Relaxed point defects in PrZnAsO (P4/nmm)

Each is one defect in a periodic cell, named by the atoms that it adds and removes. Nearby atoms may have rearranged, and its site needn't be the most stable one. Unless it was free, the lattice is the bulk crystal's, which may come from another functional.

Zn in place of one Pr atom (As16O16Pr15Zn17, charge -1), relaxed in r2SCAN+rVV10:
64
Lattice="-8.099 -8.099 0 8.099 -8.099 0 0 -8.099 9.0198" pbc="T T T"
Zn -0.99 -15.185 0.011
Zn 1.012 -13.173 0.039
Zn -7.091 -9.091 0.031
Zn 1.011 -9.126 -0.001
Zn -5.076 -7.082 0.009
Zn 1.01 -5.034 0
As -1.025 -13.151 1.536
As 3.043 -13.154 1.54
As -5.058 -9.113 1.535
As -1.02 -9.115 1.525
As 3.045 -9.116 1.523
As 7.074 -9.117 1.535
As -1.022 -5.051 1.525
As 3.043 -5.051 1.52
Pr -2.953 -15.183 3.294
Pr 1.016 -11.215 3.296
Pr -7.083 -11.053 3.294
Pr -3.036 -11.134 3.274
Pr 5.063 -11.134 3.276
Pr -3.117 -7.084 3.294
Pr 1.015 -7.085 3.258
Zn 1.014 -15.186 4.225
O -1.024 -7.083 4.447
O 3.047 -7.084 4.447
O 1.013 -5.049 4.45
O -3.033 -13.16 4.487
O 5.059 -13.157 4.488
O -5.062 -11.132 4.485
O -1.014 -11.137 4.481
O 3.037 -11.136 4.487
O 7.085 -11.131 4.481
O -3.039 -9.11 4.486
O 1.012 -9.12 4.451
O 5.066 -9.108 4.487
O 1.012 -17.188 4.563
O -0.983 -15.185 4.551
O 3.013 -15.184 4.559
O 1.012 -13.182 4.561
Pr -1.036 -17.23 5.724
Pr 3.056 -17.23 5.723
Pr -5.074 -13.169 5.663
Pr 7.095 -13.167 5.665
Pr -1.035 -13.139 5.724
Pr 3.055 -13.137 5.723
Pr -1.005 -9.099 5.663
Pr 3.024 -9.097 5.663
As -3.032 -19.231 7.403
As 5.086 -15.183 7.449
As -3.033 -11.138 7.4
As 1.012 -11.117 7.448
As 1.022 -19.247 7.452
As -7.082 -15.18 7.451
As -3.05 -15.182 7.451
As 1.017 -15.181 7.469
Zn -3.023 -21.235 9.007
Zn -1.023 -19.251 8.986
Zn 3.066 -19.254 8.991
Zn -5.041 -19.209 8.983
Zn -3.055 -17.227 9.011
Zn 5.075 -17.23 9.006
Zn -1.026 -15.183 8.996
Zn 3.064 -15.184 8.991
Zn -3.057 -13.141 9.013
Zn -1.033 -11.112 8.983

One O vacancy (As32O31Pr32Zn32, charge +2), relaxed in r2SCAN+rVV10:
127
Lattice="8.099 8.099 -9.0198 8.099 -8.099 -9.0198 -8.099 8.099 -9.0198" pbc="T T T"
As 7.073 7.084 -25.516
O 7.133 5.109 -22.551
O 7.083 9.112 -22.586
O 11.136 5.059 -22.513
O 5.074 7.095 -22.531
Pr 3.036 3.045 -21.358
Pr 7.1 3.048 -21.362
Pr 7.113 7.114 -21.353
Pr 11.135 3.009 -21.349
Pr 3.036 7.084 -21.335
Pr 3.036 11.138 -21.335
As 5.058 5.054 -19.585
As 9.106 5.051 -19.584
As 5.07 9.11 -19.6
Zn 3.034 1.013 -18.072
Zn 7.085 1.013 -18.061
Zn 15.182 1.013 -18.06
Zn 1.015 3.027 -18.061
Zn 5.055 3.026 -18.059
Zn 9.122 3.021 -18.055
Zn 1.013 7.091 -18.054
Zn 5.058 7.09 -18.052
Zn 1.013 11.131 -18.054
Zn 5.057 11.131 -18.052
Zn 11.133 1.014 -18.03
Zn 13.143 3.022 -18.049
Zn 3.037 5.051 -18.01
Zn 7.069 5.083 -18.027
Zn 3.037 9.112 -18.03
As 3.035 -0.958 -16.453
As 7.098 -1.014 -16.498
As 11.131 -1.008 -16.481
As -1.027 3.041 -16.497
As 3.034 2.984 -16.453
As 7.098 3.041 -16.498
As 11.131 3.036 -16.481
As -1.022 7.095 -16.493
As 3.036 7.078 -16.483
As 7.094 7.095 -16.493
As -1.023 11.129 -16.493
As 3.035 11.146 -16.483
Pr 0.848 1.013 -14.911
Pr 5.225 1.012 -14.911
Pr 9.14 1.013 -14.732
Pr 13.131 1.013 -14.732
Pr 1.039 5.034 -14.73
Pr 5.035 5.035 -14.731
Pr 9.101 5.048 -14.719
Pr 1.01 9.112 -14.745
Pr 5.064 9.112 -14.745
Pr 1.039 13.189 -14.73
O 7.089 1.012 -13.566
O 1.02 7.072 -13.553
O 5.053 7.072 -13.553
O 1.02 11.15 -13.553
O 7.039 -2.989 -13.53
O 11.135 -3.026 -13.533
O 9.097 -1.004 -13.51
O 1.152 -0.873 -13.533
O 4.921 -0.873 -13.533
O 11.136 1.013 -13.517
O 1.152 2.898 -13.533
O 4.921 2.898 -13.533
O -3.025 3.029 -13.511
O 9.097 3.029 -13.511
O -0.966 5.015 -13.531
O 7.039 5.015 -13.53
O 3.037 5.065 -13.493
O 11.135 5.051 -13.533
O -3.023 7.07 -13.531
O 9.095 7.07 -13.53
O -1.003 9.112 -13.525
O 3.037 9.112 -13.54
O 7.075 9.112 -13.523
O -3.023 11.152 -13.531
Pr 7.071 -5.051 -12.341
Pr 7.059 -0.984 -12.332
Pr -0.987 3.009 -12.333
Pr 7.058 3.009 -12.332
Pr -5.063 7.079 -12.339
Pr -0.999 7.076 -12.343
Pr 3.036 7.115 -12.33
Pr 7.071 7.076 -12.341
Pr 3.037 -1.177 -12.156
Pr 3.036 3.201 -12.156
As 5.066 -3.047 -10.561
As 9.114 -3.045 -10.565
As 1.059 1.012 -10.612
As 5.014 1.012 -10.61
As 9.102 1.012 -10.581
As -3.042 5.068 -10.565
As 1.006 5.071 -10.564
As 5.066 5.071 -10.561
As 9.115 5.068 -10.565
As -3.036 9.11 -10.592
As 1.013 9.111 -10.588
As 5.056 9.111 -10.584
Zn 3.036 -3.034 -8.982
Zn 7.104 -3.016 -9.007
Zn 1.018 -1 -9.029
Zn 5.051 -1 -9.025
Zn -1.004 1.013 -9.029
Zn 3.036 1.013 -8.977
Zn 7.078 1.013 -9.029
Zn 1.017 3.025 -9.029
Zn 5.051 3.025 -9.025
Zn -1.031 5.042 -9.008
Zn 7.104 5.042 -9.008
Zn -5.063 5.073 -8.99
Zn 3.036 5.061 -8.981
Zn -7.084 7.096 -9.041
Zn -3.044 7.096 -9.039
Zn 1.024 7.102 -9.035
Zn 5.044 7.102 -9.029
As 3.034 -1.012 -7.452
As -1.005 3.03 -7.474
As 3.032 3.039 -7.453
Pr 5.07 -3.051 -5.7
Pr 1.005 1.013 -5.7
Pr 5.067 1.013 -5.701
Pr -3.064 5.089 -5.711
Pr 1.002 5.077 -5.699
Pr 5.07 5.077 -5.7
O 3.036 1.013 -4.508
O -3.046 3.051 -4.533
O 0.996 3.053 -4.51
As 1.006 1.012 -1.572

Zn in place of one As atom (As31O32Pr32Zn33, charge +3), relaxed in r2SCAN+rVV10:
128
Lattice="8.099 8.099 -9.0198 8.099 -8.099 -9.0198 -8.099 8.099 -9.0198" pbc="T T T"
As 7.105 7.099 -25.472
O 7.084 5.059 -22.538
O 5.063 7.078 -22.543
Pr 3.033 7.07 -21.357
Pr 3.033 11.152 -21.357
Pr 3.037 3.031 -21.345
Pr 7.08 3.026 -21.341
Pr 11.155 3.025 -21.342
Pr 7.044 7.044 -21.331
As 5.043 5.033 -19.599
As 9.114 5.086 -19.599
As 5.04 9.111 -19.59
Zn 7.044 4.991 -18.058
Zn 11.185 4.989 -18.06
Zn 4.997 7.035 -18.078
Zn 1.017 7.054 -18.053
Zn 1.017 11.168 -18.053
Zn 4.996 11.187 -18.077
Zn 3.027 1.013 -18.007
Zn 7.071 1.013 -18.035
Zn 11.163 1.013 -18.041
Zn 1.02 3.017 -18.038
Zn 5.033 3.011 -18.03
Zn 9.115 2.997 -17.987
Zn 3.019 5.027 -18.014
Zn 6.901 9.112 -17.993
Zn 9.114 6.854 -17.918
Zn 3.004 9.112 -17.95
As 7.083 -1.014 -16.471
As 11.151 -1.013 -16.473
As -0.994 3.027 -16.451
As 3.031 3.027 -16.45
As 7.083 3.041 -16.471
As 11.15 3.038 -16.473
As -1.007 7.07 -16.473
As 3.041 7.071 -16.472
As 7.093 7.117 -16.542
As -1.007 11.155 -16.473
As 3.04 11.153 -16.472
As 3.031 -1 -16.45
Pr 1.018 1.013 -14.661
Pr 5.057 1.012 -14.709
Pr 9.116 1.013 -14.724
Pr 13.178 1.012 -14.706
Pr 1.018 5.049 -14.696
Pr 5.059 5.058 -14.727
Pr 9.116 5.055 -14.718
Pr 1.017 9.111 -14.708
Pr 5.059 9.112 -14.715
Pr 1.018 13.175 -14.696
O 3.051 -3.04 -13.517
O 7.092 -3.047 -13.544
O 11.142 -3.047 -13.546
O 5.072 -1.02 -13.523
O 9.116 -1.015 -13.527
O 7.092 1.012 -13.517
O 11.142 1.012 -13.518
O -3.036 3.045 -13.524
O 5.072 3.045 -13.524
O 9.116 3.04 -13.527
O -1.015 5.065 -13.518
O 3.051 5.065 -13.518
O 7.092 5.072 -13.544
O -3.036 7.087 -13.537
O 1.018 7.081 -13.51
O 5.072 7.087 -13.539
O -1.008 9.111 -13.52
O 3.044 9.111 -13.522
O -3.036 11.135 -13.538
O 1.018 11.141 -13.51
O 1.018 -1.001 -13.426
O -1.004 1.013 -13.431
O 3.041 1.013 -13.431
O 1.018 3.025 -13.426
Pr 7.096 -5.069 -12.324
Pr 3.091 -1.055 -12.31
Pr 7.101 -1.029 -12.336
Pr -1.055 3.08 -12.312
Pr 3.092 3.08 -12.31
Pr 7.102 3.053 -12.336
Pr -5.062 7.093 -12.325
Pr -1.018 7.097 -12.321
Pr 3.056 7.098 -12.322
Pr 7.096 7.093 -12.324
As 5.09 -3.067 -10.58
As 9.116 -3.052 -10.573
As 5.093 1.012 -10.573
As 1.016 5.036 -10.577
As -3.055 5.089 -10.579
As 5.09 5.09 -10.579
As 9.117 5.076 -10.573
As -3.044 9.111 -10.567
As 1.018 9.111 -10.567
As 5.081 9.111 -10.571
As 9.117 1.012 -10.544
Zn 1.016 1.012 -10.213
Zn 5.135 -1.065 -9.059
Zn 5.135 3.089 -9.057
Zn 7.11 -7.086 -8.991
Zn 5.099 -5.09 -9.01
Zn 7.115 -3.074 -8.996
Zn 3.233 1.012 -8.977
Zn -5.08 5.098 -8.994
Zn -1.055 5.134 -9.038
Zn 3.087 5.134 -9.04
Zn 7.115 5.099 -8.996
Zn -7.078 7.106 -9.018
Zn -3.066 7.112 -9.01
Zn 1.016 7.128 -8.967
Zn 5.099 7.114 -9.01
Zn 7.13 1.013 -8.931
Zn 1.015 3.268 -8.897
As 3.039 -0.986 -7.525
As -1.007 3.01 -7.521
As 3.038 3.01 -7.524
Pr 5.076 -3.04 -5.708
Pr 1.018 1.012 -5.697
Pr 5.077 1.013 -5.696
Pr -3.04 5.066 -5.707
Pr 1.017 5.069 -5.698
Pr 5.076 5.066 -5.709
O 3.043 -3.027 -4.525
O 1.017 -1.011 -4.52
O -1.006 1.012 -4.515
O 3.043 1.012 -4.516
O -3.028 3.036 -4.519
O 1.017 3.036 -4.52
As 1.021 1.012 -1.551

One Zn vacancy (As32O32Pr32Zn31, charge -2), relaxed in r2SCAN+rVV10:
127
Lattice="8.099 8.099 -9.0198 8.099 -8.099 -9.0198 -8.099 8.099 -9.0198" pbc="T T T"
As 7.098 7.106 -25.515
O 7.087 5.062 -22.552
O 5.06 7.087 -22.55
O 11.135 5.055 -22.525
Pr 7.088 7.084 -21.353
Pr 3.037 3.022 -21.326
Pr 7.083 3.018 -21.349
Pr 11.136 3.029 -21.344
Pr 3.037 7.079 -21.342
Pr 3.037 11.144 -21.341
As 5.045 5.036 -19.581
As 9.103 5.05 -19.592
As 5.071 9.111 -19.593
Zn 7.056 1.014 -18.082
Zn 4.898 2.866 -18.05
Zn 1.024 7.063 -18.07
Zn 5.052 7.062 -18.069
Zn 9.097 7.065 -18.055
Zn 1.024 11.16 -18.069
Zn 11.136 1.016 -18.032
Zn 1.173 2.868 -18.05
Zn 9.089 3.023 -18.037
Zn 3.038 5.022 -17.962
Zn 7.038 5.014 -18.031
Zn 11.136 5.048 -18.041
Zn 3.041 9.113 -18.026
Zn 7.081 9.113 -18.011
As 7.074 -0.992 -16.495
As 11.135 -1.009 -16.486
As -1.001 3.02 -16.495
As 7.073 3.02 -16.494
As 11.134 3.042 -16.484
As -1.008 7.076 -16.494
As 3.037 7.113 -16.488
As 7.083 7.074 -16.492
As 3.037 11.112 -16.487
As -1.008 11.151 -16.493
As 3.036 -1.017 -16.432
As 3.036 3.044 -16.433
Pr 1.026 1.013 -14.755
Pr 5.047 1.013 -14.754
Pr 9.104 1.013 -14.737
Pr 13.167 1.013 -14.737
Pr 1.031 5.054 -14.742
Pr 5.042 5.054 -14.741
Pr 9.108 5.063 -14.729
Pr 1.02 9.112 -14.749
Pr 5.053 9.112 -14.748
Pr 1.031 13.17 -14.742
O -1.002 9.112 -13.564
O 7.075 9.112 -13.564
O 7.085 -3.036 -13.532
O 11.136 -3.039 -13.528
O 1.013 -1.012 -13.526
O 5.06 -1.012 -13.526
O 9.112 -1.012 -13.53
O -1.013 1.013 -13.53
O 3.036 1.013 -13.517
O 7.087 1.013 -13.53
O 11.136 1.013 -13.528
O -3.039 3.038 -13.53
O 1.013 3.037 -13.526
O 5.06 3.037 -13.526
O 9.112 3.038 -13.53
O -1.012 5.062 -13.532
O 3.036 5.07 -13.505
O 7.085 5.062 -13.532
O -3.038 7.089 -13.539
O 1.017 7.09 -13.537
O 5.056 7.09 -13.537
O 3.036 9.112 -13.534
O -3.038 11.134 -13.539
O 1.017 11.133 -13.538
O 5.056 11.133 -13.537
Pr 7.09 -5.081 -12.329
Pr 3.037 -1.013 -12.329
Pr 7.085 -1.015 -12.333
Pr -1.011 3.04 -12.333
Pr 3.037 3.038 -12.329
Pr 7.085 3.04 -12.333
Pr -5.062 7.102 -12.306
Pr -1.016 7.106 -12.329
Pr 3.037 7.094 -12.324
Pr 7.09 7.106 -12.328
As 9.128 -3.062 -10.561
As 5.071 -3.048 -10.573
As 1.012 1.012 -10.563
As 5.066 1.012 -10.564
As 9.111 1.013 -10.574
As -3.054 5.087 -10.56
As 1.005 5.073 -10.572
As 5.07 5.073 -10.573
As 9.128 5.087 -10.561
As -3.001 9.111 -10.636
As 1.038 9.112 -10.576
As 5.036 9.112 -10.576
Zn 7.117 -7.084 -9.063
Zn 5.082 -5.075 -9.017
Zn 7.135 -3.084 -9.01
Zn 5.076 -1.033 -9.035
Zn 3.039 1.014 -9.003
Zn 7.097 1.015 -8.996
Zn -3.047 3.061 -9.048
Zn 0.998 3.059 -9.035
Zn 5.076 3.059 -9.035
Zn -1.061 5.112 -9.011
Zn 3.037 5.08 -9.019
Zn 7.135 5.111 -9.011
Zn 0.99 7.102 -9.017
Zn 5.082 7.102 -9.019
Zn -6.926 7.257 -9.029
Zn -3.201 7.257 -9.03
Zn -5.062 5.103 -8.942
As 3.037 -1.019 -7.476
As 3.037 3.047 -7.475
As -1.016 3.052 -7.472
Pr 5.063 -3.036 -5.709
Pr 1.012 1.013 -5.715
Pr 5.061 1.013 -5.715
Pr -3.057 5.071 -5.721
Pr 1.01 5.062 -5.709
Pr 5.063 5.062 -5.71
O 3.037 -3.034 -4.507
O 1.012 -1.009 -4.519
O 3.037 1.013 -4.522
O 1.012 3.035 -4.519
As 0.976 1.012 -1.616
